Relaxed structures: P-3m1 La2O3(0001) on P63/m Sr3GaN3(0001)

4 cells of La2O3(0001) on 1 of Sr3GaN3(0001), with [1-210] along [11-20]; the film is strained by −3.8% and −3.8% in the plane and +4.8% along its normal. The learned potential PET-MAD placed the film on the substrate, for up to three pairs of terminations. DFT then relaxed up to 6 Å on each side of the interface, with the rest of the substrate held and the rest of the film rigid, and the same atoms of each slab alone.

The strained slab of P-3m1 La2O3(0001) alone (24 La and 36 O atoms), relaxed in r2SCAN+rVV10:
60
Lattice="7.5487 0 0 -3.7743 6.5373 0 0 0 30.72" pbc="T T F"
O 0.001 2.188 6.689
O 3.775 2.188 6.689
O -1.886 5.457 6.689
O 1.888 5.457 6.689
La 1.888 1.098 7.401
La 5.662 1.098 7.401
La 0.001 4.367 7.401
La 3.775 4.367 7.401
O 0.001 0.009 8.979
O 3.776 0.009 8.979
O -1.886 3.278 8.979
O 1.889 3.278 8.979
La 0.001 2.188 10.547
La 3.775 2.188 10.547
La -1.886 5.457 10.547
La 1.888 5.457 10.547
O 1.888 1.098 11.276
O 5.662 1.098 11.276
O 0.001 4.367 11.275
O 3.775 4.367 11.276
O 0.001 2.188 13.066
O 3.776 2.188 13.066
O -1.886 5.457 13.066
O 1.888 5.457 13.066
La 1.888 1.098 13.79
La 5.662 1.098 13.79
La 0.001 4.367 13.79
La 3.775 4.367 13.79
O 0.002 0.01 15.36
O 3.776 0.01 15.36
O -1.886 3.279 15.36
O 1.889 3.279 15.36
La 0.001 2.188 16.929
La 3.776 2.188 16.929
La -1.886 5.457 16.929
La 1.889 5.457 16.929
O 1.889 1.099 17.652
O 5.663 1.099 17.652
O 0.001 4.367 17.652
O 3.776 4.367 17.652
O 0.001 2.19 19.419
O 3.775 2.19 19.419
O -1.886 5.458 19.419
O 1.888 5.458 19.419
La 1.888 1.097 20.157
La 5.662 1.097 20.157
La 0.001 4.365 20.157
La 3.775 4.365 20.157
O -0.003 0.017 21.722
O 3.772 0.017 21.722
O -1.89 3.286 21.722
O 1.885 3.286 21.722
La 0.002 2.187 23.314
La 3.776 2.187 23.314
La -1.885 5.455 23.314
La 1.889 5.455 23.314
O 1.888 1.098 24.039
O 5.663 1.098 24.039
O 0.001 4.367 24.039
O 3.776 4.367 24.039
